Relaxed crystal structures

MgSc2S4 (Cmcm), relaxed in r2SCAN:
{"group": "Cmcm", "cell": {"a": 3.621, "b": 11.992, "c": 12.67}, "sites": [["Mg", "4c", 0, 0.3878, 0.25], ["Sc", "8f", 0, 0.1335, 0.0717], ["S", "4c", 0, 0.0338, 0.25], ["S", "4b", 0, 0.5, 0], ["S", "8f", 0, 0.2256, 0.6179]]}

MgSc2S4 (Cmc21), relaxed in r2SCAN:
{"group": "Cmc2_1", "cell": {"a": 3.593, "b": 12.133, "c": 12.34}, "sites": [["Sc", "4a", 0, 0.3801, 0.232], ["Mg", "4a", 0, 0.1228, 0.0733], ["Sc", "4a", 0, 0.1403, 0.4356], ["S", "4a", 0, 0.0297, 0.2578], ["S", "4a", 0, 0.4797, 0.0242], ["S", "4a", 0, 0.2349, 0.6219], ["S", "4a", 0, 0.2155, 0.881]]}

MgSc2S4 (Pbam), relaxed in r2SCAN:
{"group": "Pbam", "cell": {"a": 6.486, "b": 11.219, "c": 3.713}, "sites": [["Mg", "2a", 0, 0, 0], ["Sc", "4h", 0.073, 0.3305, 0.5], ["S", "4h", 0.2611, 0.037, 0.5], ["S", "4g", 0.3644, 0.2882, 0]]}

MgSc2S4 (C2/m), relaxed in r2SCAN:
{"group": "C2/m", "cell": {"a": 12.129, "b": 3.612, "c": 13.72, "beta": 116.31}, "sites": [["Mg", "2a", 0, 0, 0], ["Mg", "2d", 0, 0.5, 0.5], ["Sc", "4i", 0.1627, 0, 0.3599], ["Sc", "4i", 0.8171, 0, 0.1512], ["S", "4i", 0.1856, 0, 0.1861], ["S", "4i", 0.3753, 0, 0.0426], ["S", "4i", 0.4964, 0, 0.3084], ["S", "4i", 0.8323, 0, 0.4453]]}

MgSc2S4 (C2/m), relaxed in r2SCAN:
{"group": "C2/m", "cell": {"a": 12.066, "b": 3.601, "c": 12.426, "beta": 88.99}, "sites": [["Mg", "4i", 0.1293, 0, 0.0648], ["Sc", "4i", 0.1338, 0, 0.4272], ["Sc", "4i", 0.3854, 0, 0.2204], ["S", "4i", 0.0337, 0, 0.2484], ["S", "2b", 0, 0.5, 0], ["S", "2d", 0, 0.5, 0.5], ["S", "4i", 0.2234, 0, 0.621], ["S", "4i", 0.2235, 0, 0.8815]]}

MgSc2S4 (Imma), relaxed in r2SCAN:
{"group": "Imma", "cell": {"a": 7.415, "b": 7.473, "c": 10.224}, "sites": [["Mg", "4a", 0, 0, 0], ["Sc", "4b", 0, 0, 0.5], ["Sc", "4c", 0.25, 0.25, 0.25], ["S", "8h", 0, 0.0123, 0.2507], ["S", "8i", 0.2534, 0.25, -0.0017]]}

MgSc2S4 (C2/m), relaxed in r2SCAN:
{"group": "I2/m", "cell": {"a": 6.425, "b": 3.684, "c": 12.118, "beta": 91.01}, "sites": [["Mg", "2a", 0, 0, 0], ["Sc", "4i", 0.99, 0, 0.2686], ["S", "4i", 0.3506, 0, 0.3647], ["S", "4i", 0.3179, 0, 0.8746]]}

MgSc2S4 (C2/m), relaxed in r2SCAN:
{"group": "I2/m", "cell": {"a": 6.449, "b": 3.696, "c": 12.708, "beta": 107.82}, "sites": [["Mg", "2a", 0, 0, 0], ["Sc", "4i", 0.5013, 0, 0.2415], ["S", "4i", 0.7778, 0, 0.1364], ["S", "4i", 0.2584, 0, 0.3743]]}

MgSc2S4 (Cm), relaxed in r2SCAN:
{"group": "Cm", "cell": {"a": 12.082, "b": 3.586, "c": 13.864, "beta": 117.16}, "sites": [["Sc", "2a", 0, 0, 0], ["Mg", "2a", 0.4907, 0, 0.4893], ["Mg", "2a", 0.1599, 0, 0.3601], ["Sc", "2a", 0.8305, 0, 0.6282], ["Sc", "2a", 0.8249, 0, 0.1678], ["Sc", "2a", 0.175, 0, 0.8344], ["S", "2a", 0.182, 0, 0.1855], ["S", "2a", 0.813, 0, 0.8102], ["S", "2a", 0.3737, 0, 0.0393], ["S", "2a", 0.6231, 0, 0.9555], ["S", "2a", 0.4869, 0, 0.3026], ["S", "2a", 0.5044, 0, 0.6929], ["S", "2a", 0.8295, 0, 0.4443], ["S", "2a", 0.1634, 0, 0.5541]]}

MgSc2S4 (C2/m), relaxed in PBEsol:
{"group": "C2/m", "cell": {"a": 11.977, "b": 3.553, "c": 13.658, "beta": 116.73}, "sites": [["Sc", "2a", 0, 0, 0], ["Sc", "2d", 0, 0.5, 0.5], ["Mg", "4i", 0.1591, 0, 0.3606], ["Sc", "4i", 0.8235, 0, 0.1662], ["S", "4i", 0.1826, 0, 0.1873], ["S", "4i", 0.3737, 0, 0.0418], ["S", "4i", 0.4862, 0, 0.3039], ["S", "4i", 0.8343, 0, 0.4468]]}
